Relaxed surfaces of PSe (P21/c)

Miller indices refer to the conventional cell with roughly a = 11.2 Å, b = 7.3 Å, c = 11.4 Å, beta = 115.5°. A slab's termination, or an adsorbate's site, needn't be the most stable one. Unless it was free, the lattice is the bulk crystal's, which may come from another functional.

A (100) slab (32 P and 32 Se atoms), relaxed in r2SCAN+rVV10:
64
Lattice="7.3282 0 0 0 11.4425 0 0 0 31.8848" pbc="T T F"
Se 5.212 0.197 6.959
Se 5.78 5.919 6.959
P 4.631 4.055 7.599
P 1.427 4.786 7.571
P 6.361 9.776 7.599
P 2.237 10.507 7.571
Se 0.391 2.757 7.741
Se 3.273 8.479 7.741
P 3.615 0.453 8.574
P 0.049 6.174 8.574
P 5.941 3.126 9.102
Se 3.088 4.735 9.149
P 5.052 8.847 9.102
Se 0.576 10.456 9.149
Se 6.545 4.959 10.287
Se 4.447 10.68 10.287
Se 0.784 1.698 11.514
Se 2.88 7.419 11.514
Se 4.251 1.952 12.64
Se 6.742 7.674 12.64
P 1.405 3.555 12.652
P 2.259 9.276 12.652
P 7.28 0.531 13.264
P 3.712 6.252 13.264
Se 6.945 3.97 13.993
Se 4.047 9.692 13.993
P 5.903 1.95 14.225
P 2.714 2.669 14.178
P 5.089 7.672 14.225
P 0.95 8.391 14.178
Se 1.566 0.811 14.863
Se 2.098 6.532 14.863
Se 5.231 4.91 17.022
Se 5.762 10.632 17.022
P 6.378 3.052 17.707
P 2.239 3.771 17.66
P 4.614 8.773 17.707
P 1.425 9.492 17.66
Se 3.281 1.751 17.892
Se 0.383 7.472 17.892
P 3.616 5.19 18.621
P 0.048 10.912 18.621
P 5.069 2.166 19.233
Se 0.587 3.769 19.245
P 5.924 7.887 19.233
Se 3.077 9.49 19.245
Se 4.448 4.023 20.371
Se 6.544 9.745 20.371
Se 2.881 0.762 21.598
Se 0.783 6.483 21.598
Se 6.752 0.987 22.736
Se 4.24 6.708 22.736
P 2.277 2.595 22.783
P 1.388 8.316 22.783
P 7.279 5.268 23.311
P 3.713 10.989 23.311
Se 4.055 2.964 24.143
Se 6.937 8.685 24.143
P 5.091 0.935 24.313
P 0.967 1.666 24.285
P 5.902 6.656 24.313
P 2.697 7.388 24.285
Se 1.548 5.524 24.925
Se 2.116 11.245 24.925

A (100) slab (32 P and 32 Se atoms), relaxed in r2SCAN+rVV10:
64
Lattice="7.3282 0 0 0 11.4425 0 0 0 32.7963" pbc="T T F"
Se 0.576 1.629 6.936
Se 3.088 7.35 6.936
P 1.262 3.51 7.979
P 2.402 9.231 7.979
Se 4.175 1.917 8.057
Se 6.817 7.638 8.057
P 7.154 0.522 8.756
P 3.838 6.243 8.756
Se 6.863 3.984 9.374
Se 4.13 9.706 9.374
P 2.604 2.701 9.52
P 1.06 8.422 9.52
P 5.794 1.986 9.674
P 5.198 7.707 9.674
Se 1.495 0.841 10.275
Se 2.169 6.563 10.275
Se 5.228 4.931 12.444
Se 5.765 10.652 12.444
P 6.377 3.071 13.122
P 2.237 3.796 13.078
P 4.616 8.792 13.122
P 1.427 9.518 13.078
Se 3.279 1.775 13.296
Se 0.385 7.496 13.296
P 3.615 5.209 14.046
P 0.049 10.93 14.046
P 5.065 2.18 14.643
P 5.928 7.901 14.643
Se 0.583 3.783 14.663
Se 3.081 9.504 14.663
Se 4.449 4.034 15.79
Se 6.543 9.756 15.79
Se 2.879 0.766 17.007
Se 0.785 6.487 17.007
Se 6.745 1.017 18.133
Se 4.247 6.739 18.133
P 2.263 2.62 18.154
P 1.401 8.342 18.154
P 7.279 5.313 18.75
P 3.713 11.034 18.75
Se 4.049 3.025 19.5
Se 6.943 8.747 19.5
P 5.091 1.004 19.719
P 0.952 1.729 19.674
P 5.901 6.725 19.719
P 2.713 7.45 19.674
Se 1.563 5.591 20.352
Se 2.101 11.312 20.352
Se 5.833 3.958 22.521
Se 5.159 9.68 22.521
P 1.534 2.814 23.123
P 2.13 8.535 23.123
P 4.724 2.099 23.276
P 6.268 7.821 23.276
Se 0.466 0.815 23.422
Se 3.199 6.537 23.422
P 0.174 4.278 24.04
P 3.49 9.999 24.04
Se 3.153 2.883 24.739
Se 0.511 8.604 24.739
P 6.066 1.29 24.817
P 4.926 7.011 24.817
Se 6.752 3.171 25.86
Se 4.24 8.892 25.86

A (101) slab (32 P and 32 Se atoms), relaxed in r2SCAN+rVV10:
64
Lattice="7.3282 0 0 0 19.1044 0 0 0 29.3114" pbc="T T F"
Se 5.587 14.896 6.982
P 2.563 14.079 8.001
P 3.925 15.791 8.25
P 6.672 13.473 8.403
Se 3.619 12.364 9.072
Se 0.929 14.739 9.464
P 1.242 1.348 9.923
Se 5.813 9.58 9.915
Se 0.576 18.296 9.911
P 5.349 13.359 10.154
Se 4.703 15.522 10.348
Se 4.146 0 10.775
Se 6.831 2.441 10.873
P 1.466 8.943 11.056
P 0.1 10.662 11.113
P 4.666 8.38 11.478
P 2.573 1.398 11.67
P 7.134 18.218 12.035
P 5.781 0.842 12.14
Se 0.418 7.352 12.316
Se 3.117 9.794 12.396
Se 2.901 13.405 12.863
P 2.279 15.586 12.944
Se 5.228 4.818 13.101
Se 1.454 0.145 13.229
P 5.975 8.431 13.244
Se 6.601 10.607 13.215
Se 6.739 14.186 13.727
Se 4.041 16.614 13.944
P 2.238 4.148 14.192
P 3.615 5.855 14.347
P 6.371 3.539 14.613
P 0.957 15.566 14.699
P 3.713 13.249 14.965
P 5.09 14.957 15.12
Se 3.287 2.49 15.367
Se 0.589 4.919 15.584
Se 0.727 8.497 16.096
P 1.354 10.674 16.067
Se 5.874 18.959 16.082
Se 2.101 14.286 16.21
P 5.05 3.519 16.368
Se 4.427 5.699 16.448
Se 4.211 9.31 16.915
Se 6.91 11.752 16.995
P 1.547 18.263 17.172
P 0.194 0.886 17.276
P 4.756 17.706 17.642
P 2.662 10.724 17.834
P 7.228 8.442 18.199
P 5.862 10.161 18.256
Se 0.497 16.663 18.439
Se 3.182 0 18.536
Se 2.625 3.582 18.963
P 1.98 5.746 19.157
Se 6.752 0.808 19.401
Se 1.515 9.524 19.397
P 6.086 17.756 19.388
Se 6.399 4.365 19.847
Se 3.709 6.741 20.24
P 0.656 5.632 20.908
P 3.404 3.314 21.062
P 4.766 5.025 21.311
Se 1.741 4.208 22.33

A (102) slab (48 P and 48 Se atoms), relaxed in r2SCAN+rVV10:
96
Lattice="7.3282 0 0 0 29.1107 0 0 0 27.0588" pbc="T T F"
Se 5.367 8.739 6.943
Se 5.625 23.294 6.943
P 7.027 9.896 7.979
P 3.966 24.452 7.979
P 1.063 8.175 8.121
P 2.601 22.73 8.121
P 1.268 0.287 8.606
P 4.278 7.671 8.646
P 2.397 14.842 8.606
P 6.714 22.227 8.646
Se 3.052 12.725 9.03
Se 0.612 27.28 9.03
Se 6.848 1.539 9.31
Se 4.145 16.094 9.31
Se 2.697 9.147 9.397
Se 0.967 23.703 9.397
Se 0.009 6.739 9.546
Se 3.656 21.295 9.546
Se 6.829 13.686 9.715
Se 4.164 28.242 9.715
Se 6.247 10.099 10.085
Se 4.745 24.654 10.085
P 2.598 0.69 10.306
P 1.066 15.245 10.306
P 5.603 7.948 10.379
P 5.39 22.504 10.379
P 5.803 0.228 10.878
P 5.189 14.783 10.878
Se 5.122 4.288 10.957
Se 5.87 18.843 10.957
P 3.826 13.076 11.125
P 7.166 27.631 11.125
P 3.494 5.573 11.915
P 0.17 20.129 11.915
Se 2.19 14.345 12.087
Se 1.474 28.9 12.087
P 2.131 3.874 12.189
P 1.533 18.429 12.189
P 1.287 10.743 12.618
P 2.377 25.298 12.618
P 6.268 3.411 12.731
P 4.724 17.966 12.731
Se 0.647 8.614 13.068
Se 3.017 23.17 13.068
Se 0.491 4.977 13.346
Se 6.859 11.999 13.336
Se 3.173 19.532 13.346
Se 4.134 26.554 13.336
Se 3.195 2.557 13.723
Se 4.156 9.579 13.713
Se 0.469 17.112 13.723
Se 6.837 24.134 13.713
Se 4.311 5.941 13.99
Se 6.682 20.496 13.99
P 2.604 11.144 14.328
P 1.06 25.7 14.328
P 4.951 3.813 14.441
P 6.041 18.368 14.441
P 5.795 10.682 14.87
P 5.197 25.237 14.87
Se 5.854 0.211 14.972
Se 5.138 14.766 14.972
P 7.158 8.982 15.144
P 3.834 23.537 15.144
P 0.162 1.479 15.934
P 3.502 16.035 15.934
Se 1.458 10.267 16.102
Se 2.206 24.823 16.102
P 2.139 14.327 16.181
P 1.525 28.883 16.181
P 1.939 6.607 16.68
P 1.726 21.162 16.68
P 6.262 13.865 16.753
P 4.73 28.421 16.753
Se 2.583 4.456 16.973
Se 1.081 19.012 16.973
Se 3.164 0.869 17.344
Se 0.5 15.425 17.344
Se 3.673 7.816 17.513
Se 7.32 22.371 17.513
Se 6.361 5.408 17.662
Se 3.183 13.016 17.749
Se 4.631 19.963 17.662
Se 0.481 27.572 17.749
Se 6.717 1.831 18.029
Se 4.276 16.386 18.029
P 0.614 6.884 18.412
P 3.05 21.44 18.412
P 4.932 14.268 18.453
P 6.061 28.824 18.453
P 4.727 6.381 18.938
P 6.265 20.936 18.938
P 3.363 4.659 19.08
P 0.301 19.214 19.08
Se 1.703 5.817 20.116
Se 1.961 20.372 20.116

A (304) slab (96 P and 96 Se atoms), relaxed in r2SCAN+rVV10:
192
Lattice="7.3282 0 0 0 66.961 0 0 0 26.6959" pbc="T T F"
Se 5.082 33.057 6.969
Se 5.91 66.538 6.969
P 1.98 24.202 7.725
P 1.684 57.683 7.725
P 0.243 0.606 8.13
Se 2.685 22.099 8.135
P 2.058 32.359 8.074
P 3.421 34.087 8.13
Se 0.98 55.579 8.135
P 1.606 65.839 8.074
Se 3.69 25.488 8.477
P 6.17 31.8 8.539
Se 7.302 58.968 8.477
P 4.822 65.281 8.539
Se 5.614 14.028 8.751
Se 6.377 23.067 8.804
Se 5.378 47.509 8.751
Se 4.615 56.548 8.804
P 2.904 5.449 9.298
Se 3.114 30.772 9.326
P 0.76 38.929 9.298
Se 0.55 64.252 9.326
P 0.64 24.585 9.421
P 3.024 58.066 9.421
Se 3.57 3.301 9.492
Se 0.425 33.179 9.453
Se 0.094 36.782 9.492
Se 3.239 66.66 9.453
P 2.581 13.267 9.826
P 1.083 46.748 9.826
P 3.924 15.01 9.903
P 7.068 48.491 9.903
P 4.768 24.162 10.003
P 6.225 57.643 10.003
Se 4.639 6.63 10.147
Se 6.353 40.11 10.147
Se 6.792 0.569 10.246
P 3.422 22.439 10.24
Se 4.201 34.049 10.246
P 0.242 55.92 10.24
Se 7.325 4.19 10.275
P 6.689 12.743 10.311
P 4.847 31.88 10.292
Se 3.667 37.67 10.275
P 4.303 46.223 10.311
P 6.146 65.36 10.292
Se 5.325 28.169 10.455
Se 5.667 61.65 10.455
P 1.571 5.667 11.029
Se 3.66 11.674 11.047
P 2.093 39.147 11.029
Se 0.004 45.154 11.047
Se 0.963 14.107 11.212
P 0.826 19.907 11.174
Se 1.734 23.625 11.197
Se 2.701 47.588 11.212
P 2.838 53.388 11.174
Se 1.93 57.106 11.197
Se 0.172 17.753 11.296
Se 3.492 51.233 11.296
P 4.337 3.426 11.616
P 5.691 5.157 11.556
P 0.985 27.616 11.631
P 6.949 29.335 11.563
P 6.655 36.907 11.616
P 5.301 38.638 11.556
P 2.679 61.096 11.631
P 4.043 62.815 11.563
Se 4.665 14.957 12.032
Se 6.327 48.437 12.032
P 5.358 12.8 12.06
Se 3.733 18.579 12.103
Se 6.417 21.042 12.098
P 4.178 27.088 12.11
P 5.634 46.28 12.06
Se 7.259 52.059 12.103
Se 4.575 54.522 12.098
P 6.815 60.569 12.11
Se 6.284 9.242 12.153
Se 4.708 42.723 12.153
Se 2.687 4.567 12.702
Se 0.977 38.047 12.702
P 1.836 0.891 12.838
P 1.828 34.371 12.838
P 2.177 20.053 12.905
Se 2.628 28.57 12.909
P 1.487 53.534 12.905
Se 1.036 62.051 12.909
Se 7.255 26.128 13.006
Se 2.465 32.203 13.029
Se 3.737 59.608 13.006
Se 1.199 65.683 13.029
P 1.963 8.67 13.274
P 0.588 10.385 13.268
P 1.701 42.15 13.274
P 3.076 43.866 13.268
P 6.74 17.789 13.428
P 5.365 19.504 13.422
P 4.252 51.269 13.428
P 5.627 52.984 13.422
Se 0.073 2.046 13.69
Se 6.129 29.451 13.667
Se 3.591 35.527 13.69
Se 4.863 62.932 13.667
P 5.151 8.121 13.791
Se 6.292 33.084 13.786
P 5.841 41.601 13.791
Se 4.7 66.564 13.786
P 5.492 27.283 13.858
P 5.5 60.764 13.858
Se 4.641 23.607 13.994
Se 6.351 57.088 13.994
Se 1.044 18.931 14.543
Se 2.62 52.412 14.543
P 3.15 1.086 14.586
Se 0.911 7.132 14.598
Se 3.595 9.595 14.593
P 1.97 15.374 14.636
P 0.514 34.566 14.586
Se 2.753 40.612 14.598
Se 0.069 43.075 14.593
P 1.694 48.855 14.636
Se 2.663 13.217 14.663
Se 1.001 46.697 14.663
P 6.343 0.558 15.065
P 1.637 23.016 15.14
P 2.991 24.748 15.08
P 3.285 32.32 15.133
P 4.65 34.039 15.065
P 2.027 56.497 15.14
P 0.673 58.228 15.08
P 0.379 65.8 15.133
Se 7.156 10.421 15.4
Se 3.836 43.901 15.4
Se 5.594 4.549 15.499
P 6.502 8.266 15.522
Se 6.365 14.066 15.484
Se 5.398 38.029 15.499
P 4.49 41.747 15.522
Se 4.628 47.547 15.484
Se 3.668 16.5 15.649
Se 7.324 49.981 15.649
P 5.758 22.507 15.667
P 5.235 55.987 15.667
Se 2.003 0.005 16.241
Se 1.661 33.485 16.241
P 0.639 15.431 16.385
Se 0.003 23.984 16.421
P 1.183 29.775 16.404
P 3.025 48.911 16.385
Se 3.661 57.465 16.421
P 2.482 63.255 16.404
P 3.906 5.734 16.456
Se 2.689 21.544 16.549
Se 0.537 27.605 16.45
P 7.086 39.215 16.456
Se 0.975 55.024 16.549
Se 3.127 61.086 16.45
P 2.561 4.012 16.693
P 1.104 37.492 16.693
P 3.404 13.163 16.792
P 0.26 46.644 16.792
P 4.747 14.907 16.87
P 6.245 48.387 16.87
Se 3.758 24.873 17.204
Se 4.089 28.475 17.243
Se 7.234 58.353 17.204
Se 6.903 61.955 17.243
P 6.688 3.589 17.275
P 4.304 37.069 17.275
P 4.424 22.725 17.398
Se 6.778 30.883 17.37
P 6.568 56.206 17.398
Se 4.214 64.363 17.37
Se 0.951 5.107 17.892
Se 1.714 14.146 17.945
Se 2.713 38.587 17.892
Se 1.95 47.626 17.945
Se 3.638 2.686 18.219
P 2.506 29.854 18.157
Se 0.026 36.167 18.219
P 1.158 63.335 18.157
Se 4.644 6.075 18.561
P 7.085 27.568 18.566
P 5.722 29.295 18.622
Se 6.349 39.556 18.561
P 3.907 61.048 18.566
P 5.27 62.776 18.622
P 5.348 3.972 18.971
P 5.644 37.452 18.971
Se 1.418 28.597 19.727
Se 2.246 62.077 19.727

A (302) slab (80 P and 80 Se atoms), relaxed in r2SCAN+rVV10:
160
Lattice="7.3282 0 0 0 48.3142 0 0 0 27.9653" pbc="T T F"
Se 5.485 20.928 7.033
Se 5.507 45.085 7.033
P 1.18 19.986 7.943
P 2.484 44.143 7.943
Se 3.013 4.797 8.18
Se 0.651 28.954 8.18
P 2.311 6.939 8.272
P 4.397 19.339 8.266
P 1.353 31.096 8.272
P 6.595 43.496 8.266
P 7.148 21.654 8.402
P 3.845 45.811 8.402
Se 0.124 18.152 8.794
Se 3.541 42.309 8.794
Se 6.71 5.58 9.059
Se 4.282 29.737 9.059
Se 4.023 8.012 9.301
Se 5.173 15.34 9.291
Se 6.969 32.169 9.301
Se 5.82 39.497 9.291
Se 2.814 20.468 9.475
Se 0.851 44.626 9.475
P 0.971 6.917 10.01
P 5.72 19.005 9.99
P 2.693 31.074 10.01
P 5.272 43.162 9.99
P 3.751 4.638 10.305
P 2.194 14.561 10.333
Se 3.186 23.988 10.289
P 7.242 28.795 10.305
P 1.47 38.718 10.333
Se 0.478 48.146 10.289
P 5.099 6.366 10.478
Se 6.37 21.125 10.452
P 5.893 30.524 10.478
Se 4.622 45.282 10.452
P 3.563 16.254 10.628
P 0.101 40.411 10.628
P 1.13 1.961 10.652
P 6.32 13.935 10.674
P 2.534 26.118 10.652
P 4.672 38.092 10.674
Se 4.036 0.47 11.262
Se 6.956 24.627 11.262
Se 3.236 12.81 11.364
Se 0.428 36.967 11.364
Se 2.066 5.57 11.514
Se 1.598 29.727 11.514
Se 6.724 2.862 11.806
Se 5.681 10.162 11.845
Se 0.539 15.213 11.777
Se 4.268 27.019 11.806
Se 5.311 34.319 11.845
Se 3.125 39.37 11.777
P 2.476 1.719 12.376
P 5.01 13.746 12.43
P 3.954 23.546 12.373
P 1.188 25.876 12.376
P 5.982 37.904 12.43
P 7.038 47.703 12.373
Se 4.393 15.907 12.702
Se 0.839 18.698 12.697
Se 6.599 40.064 12.702
Se 2.825 42.855 12.697
P 5.671 1.068 12.755
P 5.321 25.225 12.755
P 1.345 9.365 12.853
P 2.319 33.522 12.853
P 1.47 20.853 13.018
P 2.194 45.01 13.018
P 4.538 8.722 13.205
P 7.301 11.047 13.195
P 6.455 32.88 13.205
P 3.692 35.204 13.195
Se 4.339 19.379 13.64
Se 6.653 43.536 13.64
Se 1.347 0.245 13.719
Se 2.317 24.402 13.719
Se 0.29 7.591 13.836
Se 3.374 31.748 13.836
Se 7.038 21.768 14.129
Se 3.954 45.925 14.129
Se 5.011 4.957 14.246
Se 5.981 29.114 14.246
Se 2.989 9.98 14.325
Se 0.675 34.137 14.325
P 0.028 18.312 14.771
P 2.791 20.636 14.76
P 3.637 42.469 14.771
P 0.873 44.794 14.76
P 5.858 8.506 14.947
P 5.134 32.663 14.947
P 5.983 19.994 15.113
P 5.009 44.151 15.113
P 2.007 4.133 15.21
P 1.657 28.291 15.21
Se 6.489 10.661 15.268
Se 2.935 13.452 15.263
Se 4.503 34.818 15.268
Se 0.729 37.609 15.263
P 2.318 15.612 15.535
P 1.346 39.77 15.535
P 6.14 3.483 15.589
P 3.374 5.813 15.593
P 4.852 27.64 15.589
P 0.29 29.97 15.593
Se 1.647 19.197 16.12
Se 2.017 43.354 16.12
Se 3.06 2.34 16.159
Se 6.789 14.146 16.189
Se 0.604 26.497 16.159
Se 4.204 38.303 16.189
Se 5.262 23.789 16.451
Se 5.73 47.946 16.451
Se 4.092 16.549 16.601
Se 6.9 40.706 16.601
Se 0.372 4.731 16.703
Se 3.292 28.889 16.703
P 4.795 3.241 17.313
P 3.765 13.105 17.337
P 1.008 15.424 17.291
P 6.198 27.398 17.313
P 7.227 37.262 17.337
P 2.656 39.581 17.291
Se 0.958 8.234 17.514
P 2.229 22.992 17.488
Se 2.706 32.391 17.514
P 1.435 47.149 17.488
P 5.135 14.798 17.633
P 5.858 38.955 17.633
P 0.087 0.564 17.66
Se 4.142 5.37 17.676
P 3.578 24.721 17.66
Se 6.85 29.528 17.676
P 1.608 10.354 17.976
P 6.357 22.442 17.955
P 2.056 34.511 17.976
P 4.635 46.599 17.955
Se 4.515 8.89 18.49
Se 6.478 33.048 18.49
Se 2.156 14.019 18.675
Se 3.305 21.347 18.664
Se 1.509 38.176 18.675
Se 0.359 45.504 18.664
Se 0.618 23.779 18.907
Se 3.046 47.936 18.907
Se 7.205 11.207 19.171
Se 3.788 35.364 19.171
P 0.181 7.705 19.563
P 3.483 31.862 19.563
P 2.931 10.02 19.699
P 5.017 22.42 19.693
P 0.733 34.177 19.699
P 5.975 46.577 19.693
Se 6.678 0.405 19.786
Se 4.315 24.562 19.786
P 6.148 9.373 20.022
P 4.844 33.53 20.022
Se 1.843 8.431 20.932
Se 1.821 32.588 20.932
